Relaxed surfaces of Ta2CN (P4/mmm)

Miller indices refer to the conventional cell with roughly a = 3.1 Å, c = 4.4 Å. A slab's termination, or an adsorbate's site, needn't be the most stable one. Unless it was free, the lattice is the bulk crystal's, which may come from another functional.

A (001) slab with H added as an adsorbate (C8HN8Ta16), relaxed in r2SCAN with the first 16 atoms held:
33
Lattice="6.2589 0 0 0 6.2589 0 0 0 21.5517" pbc="T T F"
C 0 0 6.093
C 3.129 0 6.093
C 0 3.129 6.093
C 3.129 3.129 6.093
Ta 1.565 1.565 6.324
Ta 4.694 1.565 6.324
Ta 1.565 4.694 6.324
Ta 4.694 4.694 6.324
Ta 0 0 8.417
Ta 3.129 0 8.417
N 1.565 1.565 8.417
N 4.694 1.565 8.417
Ta 0 3.129 8.417
Ta 3.129 3.129 8.417
N 1.565 4.694 8.417
N 4.694 4.694 8.417
C 3.127 -0.001 10.645
Ta 1.539 1.539 10.633
C -0.001 3.127 10.645
C 6.257 6.257 10.602
Ta 4.726 1.526 10.663
C 3.126 3.126 10.655
Ta 1.526 4.726 10.663
Ta 4.715 4.715 10.774
Ta 3.175 3.175 12.709
Ta 6.211 3.163 12.721
Ta 3.163 6.211 12.721
N 1.584 1.584 12.82
N 4.673 1.569 12.906
N 1.569 4.673 12.906
Ta 6.192 6.192 12.858
N 4.675 4.675 13.068
H 0.028 0.028 14.669

A (001) slab with H added as an adsorbate (C8HN8Ta16), relaxed in r2SCAN with the first 16 atoms held:
33
Lattice="6.2589 0 0 0 6.2589 0 0 0 21.5517" pbc="T T F"
N 1.565 1.565 6.109
N 4.694 1.565 6.109
N 1.565 4.694 6.109
N 4.694 4.694 6.109
Ta 0 0 6.351
Ta 3.129 0 6.351
Ta 0 3.129 6.351
Ta 3.129 3.129 6.351
C 0 0 8.417
C 3.129 0 8.417
Ta 1.565 1.565 8.417
Ta 4.694 1.565 8.417
C 0 3.129 8.417
C 3.129 3.129 8.417
Ta 1.565 4.694 8.417
Ta 4.694 4.694 8.417
Ta 0.024 0.024 10.645
Ta 3.105 0.024 10.645
N 1.565 1.565 10.604
N 4.694 1.565 10.631
Ta 0.024 3.105 10.645
Ta 3.105 3.105 10.645
N 1.565 4.694 10.631
N 4.694 4.694 10.628
Ta 4.694 1.565 12.739
Ta 1.565 4.694 12.739
Ta 4.694 4.694 12.712
C 3.137 3.137 12.946
C 6.252 3.137 12.946
C 3.137 6.252 12.946
C 6.252 6.252 12.946
Ta 1.565 1.565 12.999
H 1.565 1.565 14.773

A (110) slab with H added as an adsorbate (C8HN8Ta16), relaxed in r2SCAN with the first 16 atoms held:
33
Lattice="4.4345 4.4257 0 -4.4345 4.4257 0 0 0 21.5386" pbc="T T F"
C -2.217 4.426 6.019
C 2.217 4.426 6.019
N 0 2.213 6.162
N 0 6.639 6.162
Ta 0 0 6.339
Ta -2.217 2.213 6.328
Ta 2.217 2.213 6.328
Ta 0 4.426 6.339
N 0 0 8.413
C -2.217 2.213 8.413
Ta 0 2.213 8.413
C 2.217 2.213 8.413
Ta -2.217 4.426 8.413
N 0 4.426 8.413
Ta 2.217 4.426 8.413
Ta 0 6.639 8.413
Ta 0 0.055 10.606
Ta -2.155 2.212 10.585
N 0 2.238 10.621
Ta 2.155 2.212 10.585
C -2.22 4.424 10.643
C 2.22 4.424 10.643
N 0 6.644 10.661
Ta 0 4.408 10.854
Ta -2.18 4.433 12.73
Ta 2.18 4.433 12.73
Ta 0 6.504 12.72
N 0 8.85 12.728
Ta 0 2.342 12.948
C -2.199 6.641 12.95
C 2.199 6.641 12.95
N 0 4.43 13.133
H 0 2.206 14.727

A (110) slab with H added as an adsorbate (C8HN8Ta16), relaxed in r2SCAN with the first 16 atoms held:
33
Lattice="4.4345 4.4257 0 -4.4345 4.4257 0 0 0 21.5386" pbc="T T F"
C -2.217 4.426 6.019
C 2.217 4.426 6.019
N 0 2.213 6.162
N 0 6.639 6.162
Ta 0 0 6.339
Ta -2.217 2.213 6.328
Ta 2.217 2.213 6.328
Ta 0 4.426 6.339
N 0 0 8.413
C -2.217 2.213 8.413
Ta 0 2.213 8.413
C 2.217 2.213 8.413
Ta -2.217 4.426 8.413
N 0 4.426 8.413
Ta 2.217 4.426 8.413
Ta 0 6.639 8.413
N 0.022 2.213 10.628
C -2.217 4.441 10.626
C 2.218 4.405 10.625
Ta -2.217 6.637 10.58
N -0.02 6.639 10.628
Ta 2.218 6.635 10.593
Ta 0.002 4.425 10.754
Ta 4.433 4.426 10.759
Ta -0.101 2.206 12.743
Ta -2.217 4.371 12.743
Ta 2.216 4.47 12.745
Ta 0.101 6.637 12.743
C -2.218 6.635 12.893
N 0 4.42 12.964
N 0.001 8.846 12.97
C 2.218 6.634 13.682
H 2.217 6.633 14.798
